Relaxed structures: GaAs0.5625Sb0.4375/AlAs on GaAs(110)

Each layer is strained to the substrate's lattice, and an alloy is one quasirandom cell.

Bulk GaAs0.5625Sb0.4375, strained in its (110) plane (9 As, 16 Ga and 7 Sb atoms), relaxed in r2SCAN+rVV10:
32
Lattice="7.9917 0 0 0 11.302 0 0 0 8.4629" pbc="T T T"
Ga 3.904 0.104 1.08
As 2.012 4.182 1.095
As 5.978 4.193 1.116
Ga 0.008 5.552 1.147
As 2.023 9.898 1.126
Sb 5.983 9.88 1.102
Ga 0.105 0.027 1.174
Ga 3.988 5.573 1.16
As 3.966 1.436 3.147
As 0.033 1.457 3.133
Ga 5.985 2.762 3.077
As 0.037 6.983 3.138
As 3.959 6.982 3.136
Ga 2.014 8.424 3.077
Ga 2.011 2.857 3.161
Ga 5.981 8.31 3.163
Ga 0.003 0.138 5.162
As 2.017 4.179 5.239
Ga 0.112 5.647 5.189
Ga 3.891 5.674 5.178
Sb 5.974 9.89 5.223
Ga 3.987 0.208 5.281
Sb 5.982 4.185 5.259
Sb 2.013 9.882 5.256
Sb 0.015 1.418 7.432
As 3.954 1.448 7.442
Ga 2.064 2.96 7.403
Sb 0.042 6.982 7.429
Sb 3.961 6.989 7.43
Ga 6.001 8.511 7.391
Ga 5.899 2.876 7.528
Ga 1.998 8.621 7.533

A superlattice of the two layers (32 Al, 50 As, 32 Ga and 14 Sb atoms), relaxed in r2SCAN:
128
Lattice="7.9917 0 0 0 11.302 0 0 0 32.9795" pbc="T T T"
As 5.996 4.229 1.035
Ga 3.993 5.626 1.043
As 1.999 9.871 1.04
Ga 0.096 0.063 1.075
Ga 3.907 0.06 1.11
As 1.996 4.227 1.065
Ga 0.003 5.635 1.071
Sb 5.998 9.861 1.066
Ga 5.988 2.802 3.017
Ga 2.005 8.454 3.032
As 0.036 1.482 3.055
As 3.963 1.466 3.119
Ga 2.006 2.902 3.134
As 0.036 7.007 3.105
As 3.957 7.002 3.061
Ga 5.984 8.331 3.148
Ga 0.003 0.164 5.092
Ga 0.111 5.666 5.148
Ga 3.891 5.698 5.112
As 2.018 4.202 5.217
Sb 5.98 4.206 5.213
Sb 2.017 9.913 5.21
Sb 5.97 9.92 5.202
Ga 3.987 0.247 5.254
Sb 0.013 1.436 7.374
As 3.955 1.477 7.413
Ga 2.061 2.981 7.378
Sb 0.04 7.011 7.384
Sb 3.96 7.019 7.37
Ga 6 8.544 7.374
Ga 5.901 2.901 7.486
Ga 1.996 8.65 7.489
Ga 3.903 0.13 9.507
As 2.011 4.213 9.525
As 5.978 4.223 9.533
As 2.022 9.924 9.548
Ga 0.103 0.053 9.588
Ga 0.006 5.581 9.565
Ga 3.987 5.604 9.566
Sb 5.981 9.904 9.559
As 0.034 1.49 11.543
Ga 5.986 2.795 11.499
Ga 2.013 8.449 11.503
As 3.965 1.471 11.564
Ga 2.011 2.895 11.597
As 0.037 7.008 11.559
As 3.958 7.006 11.552
Ga 5.98 8.332 11.627
Ga -0.001 0.156 13.56
Ga 0.106 5.685 13.615
Ga 3.899 5.713 13.602
Ga 3.993 0.229 13.679
As 2.019 4.215 13.684
Sb 5.983 4.217 13.682
Sb 2.014 9.907 13.679
Sb 5.975 9.906 13.702
Sb 0.008 1.409 15.839
As 3.974 1.439 15.84
Ga 2.069 2.948 15.823
Ga 5.906 2.89 15.937
Sb 0.021 7.023 15.853
Sb 3.977 7.029 15.858
Ga 5.998 8.597 15.937
Ga 1.995 8.636 15.958
Al 3.991 0.049 17.905
As 2.014 4.183 17.96
As 5.978 4.193 18.009
Al 0.005 5.557 18.024
As 2.022 9.919 18.017
As 5.968 9.911 17.984
Al 0.002 11.256 18.032
Al 3.991 5.587 18.052
As 3.999 1.382 19.967
As 7.989 1.388 20.01
Al 2.002 2.781 19.967
Al 5.99 2.787 20.001
As 3.997 7.044 20.007
As 7.99 7.046 19.971
Al 2.005 8.451 19.98
Al 5.985 8.46 19.964
As 1.996 4.214 21.964
As 5.997 4.218 21.991
Al 0.001 5.637 21.983
Al 3.995 5.625 22.001
As 1.996 9.857 21.989
As 5.996 9.858 21.977
Al 0 11.273 22.002
Al 3.996 11.268 21.973
As 0.001 1.389 23.998
As 3.995 1.386 23.978
Al 1.998 2.805 23.977
Al 5.994 2.803 23.992
As 0.002 7.035 23.994
As 3.995 7.034 24.001
Al 5.994 8.447 23.979
Al 1.999 8.451 23.996
As 1.999 4.207 25.99
As 5.994 4.209 26
Al 0.002 5.624 26
Al 3.996 5.624 26.003
As 1.999 9.864 25.997
As 5.994 9.866 25.972
Al 0.001 11.278 25.999
Al 3.996 11.281 25.991
As 3.999 1.379 28.008
As 7.991 1.381 28.006
Al 1.999 2.791 27.993
Al 5.994 2.799 28.005
As 0 7.039 28.003
As 3.998 7.04 28.003
Al 1.999 8.454 28.002
Al 5.994 8.458 27.971
As 1.999 4.206 29.989
As 5.995 4.21 30.007
Al 0.009 5.616 30.003
Al 3.989 5.616 29.999
As 1.999 9.867 30.009
As 5.994 9.871 29.967
Al 0.004 11.283 30.02
Al 3.993 11.285 30.031
Al 5.996 8.38 31.898
As 0.014 1.416 32.013
As 3.982 1.416 32.037
Al 1.997 2.833 32.017
Al 5.996 2.81 32.022
As 0.021 7.016 32.012
As 3.977 7.019 32
Al 1.999 8.46 32.011
